Relaxed structures: Pm-3m CoAl(100) on Fm-3m TaN(100)

5 cells of CoAl(100) on 4 of TaN(100), with [02-1] along [011]; the film is strained by −1.5% and −1.5% in the plane and +1.1% along its normal. The learned potential PET-MAD placed the film on the substrate, for up to three pairs of terminations. DFT then relaxed up to 6 Å on each side of the interface, with the rest of the substrate held and the rest of the film rigid, and the same atoms of each slab alone.

The interface (25 Al, 25 Co, 24 N and 24 Ta atoms), relaxed in r2SCAN+rVV10:
98
Lattice="6.2063 0 0 0 6.2063 0 0 0 40.32" pbc="T T F"
N 2.826 3.003 7.067
N 5.929 3.003 7.067
N 2.826 6.106 7.067
N 5.929 6.106 7.067
Ta 1.272 1.448 7.428
Ta 4.376 1.448 7.428
Ta 1.272 4.551 7.428
Ta 4.376 4.551 7.428
Ta 2.865 3.025 9.354
Ta 5.969 3.025 9.354
Ta 2.865 6.128 9.354
Ta 5.969 6.128 9.354
N 1.314 1.476 9.605
N 4.418 1.476 9.605
N 1.314 4.58 9.605
N 4.418 4.58 9.605
N 2.802 3.011 11.608
N 5.905 3.011 11.608
N 2.802 6.114 11.608
N 5.905 6.114 11.608
Ta 1.259 1.462 11.82
Ta 4.362 1.462 11.82
Ta 1.259 4.565 11.82
Ta 4.362 4.565 11.82
Ta 2.719 0.04 13.908
N 4.572 1.273 13.93
N 1.069 1.655 13.931
Ta 2.925 2.89 13.906
Ta 5.809 3.136 13.893
N 1.459 4.38 13.862
N 4.183 4.754 13.863
Ta 6.042 6 13.891
Ta 1.351 1.389 16.025
Ta 4.285 1.538 16.024
Ta 4.376 4.491 15.975
Ta 1.261 4.644 15.974
N 5.972 2.978 16.147
N 5.87 6.156 16.147
N 2.739 3.05 16.223
N 2.897 6.083 16.224
N 4.381 4.503 18.055
N 1.253 4.629 18.055
N 1.288 1.416 18.275
N 4.347 1.51 18.275
Ta 5.876 3.072 18.52
Ta 5.966 6.063 18.517
Ta 2.669 3.08 18.642
Ta 2.966 6.051 18.643
Co 1.51 0.904 20.337
Co 4.131 2.019 20.335
Co 0.376 3.333 20.627
Co 2.82 4.565 20.608
Co 5.265 5.794 20.625
Al 3.409 0.249 21.914
Al 5.923 1.461 21.945
Al 2.232 2.673 21.915
Al 4.685 3.909 21.95
Al 0.955 5.22 21.95
Co 1.585 0.848 23.394
Co 4.056 2.074 23.395
Co 0.343 3.319 23.428
Co 2.82 4.564 23.403
Co 5.297 5.809 23.428
Al 3.439 0.217 24.827
Al 5.923 1.461 24.828
Al 2.201 2.705 24.827
Al 4.682 3.942 24.826
Al 0.959 5.186 24.826
Co 1.579 0.84 26.269
Co 4.061 2.082 26.269
Co 0.338 3.323 26.269
Co 2.82 4.564 26.269
Co 5.303 5.805 26.269
Al 3.441 0.22 27.693
Al 5.923 1.461 27.693
Al 2.2 2.702 27.693
Al 4.682 3.943 27.693
Al 0.958 5.185 27.693
Co 1.58 0.841 29.106
Co 4.062 2.082 29.106
Co 0.338 3.323 29.106
Co 2.821 4.565 29.106
Co 5.304 5.806 29.106
Al 3.439 0.22 30.517
Al 5.922 1.461 30.517
Al 2.198 2.702 30.517
Al 4.681 3.943 30.517
Al 0.957 5.185 30.517
Co 1.577 0.841 31.982
Co 4.06 2.082 31.982
Co 0.336 3.323 31.982
Co 2.819 4.564 31.982
Co 5.301 5.806 31.982
Al 3.437 0.222 33.334
Al 5.92 1.463 33.334
Al 2.196 2.704 33.334
Al 4.678 3.945 33.334
Al 0.955 5.187 33.334

The strained slab of Pm-3m CoAl(100) alone (25 Al and 25 Co atoms), relaxed in r2SCAN+rVV10:
50
Lattice="6.2063 0 0 0 6.2063 0 0 0 25.92" pbc="T T F"
Co 1.609 0.858 6.586
Co 4.091 2.099 6.586
Co 0.367 3.341 6.586
Co 2.85 4.582 6.586
Co 5.332 5.823 6.586
Al 3.471 0.237 7.89
Al 5.953 1.479 7.89
Al 2.229 2.72 7.89
Al 4.712 3.961 7.89
Al 0.988 5.202 7.89
Co 1.609 0.858 9.364
Co 4.091 2.099 9.364
Co 0.367 3.34 9.364
Co 2.85 4.582 9.364
Co 5.332 5.823 9.364
Al 3.471 0.237 10.765
Al 5.953 1.479 10.765
Al 2.229 2.72 10.765
Al 4.712 3.961 10.765
Al 0.988 5.202 10.765
Co 1.609 0.858 12.202
Co 4.091 2.099 12.202
Co 0.367 3.34 12.202
Co 2.85 4.582 12.202
Co 5.332 5.823 12.202
Al 3.471 0.237 13.626
Al 5.953 1.478 13.626
Al 2.229 2.72 13.626
Al 4.712 3.961 13.626
Al 0.988 5.202 13.626
Co 1.61 0.858 15.039
Co 4.092 2.1 15.039
Co 0.368 3.341 15.039
Co 2.851 4.582 15.039
Co 5.333 5.823 15.039
Al 3.469 0.237 16.45
Al 5.952 1.478 16.45
Al 2.228 2.72 16.45
Al 4.711 3.961 16.45
Al 0.987 5.202 16.45
Co 1.607 0.858 17.915
Co 4.09 2.099 17.915
Co 0.366 3.341 17.915
Co 2.848 4.582 17.915
Co 5.331 5.823 17.915
Al 3.467 0.239 19.267
Al 5.949 1.48 19.267
Al 2.226 2.722 19.267
Al 4.708 3.963 19.267
Al 0.984 5.204 19.267
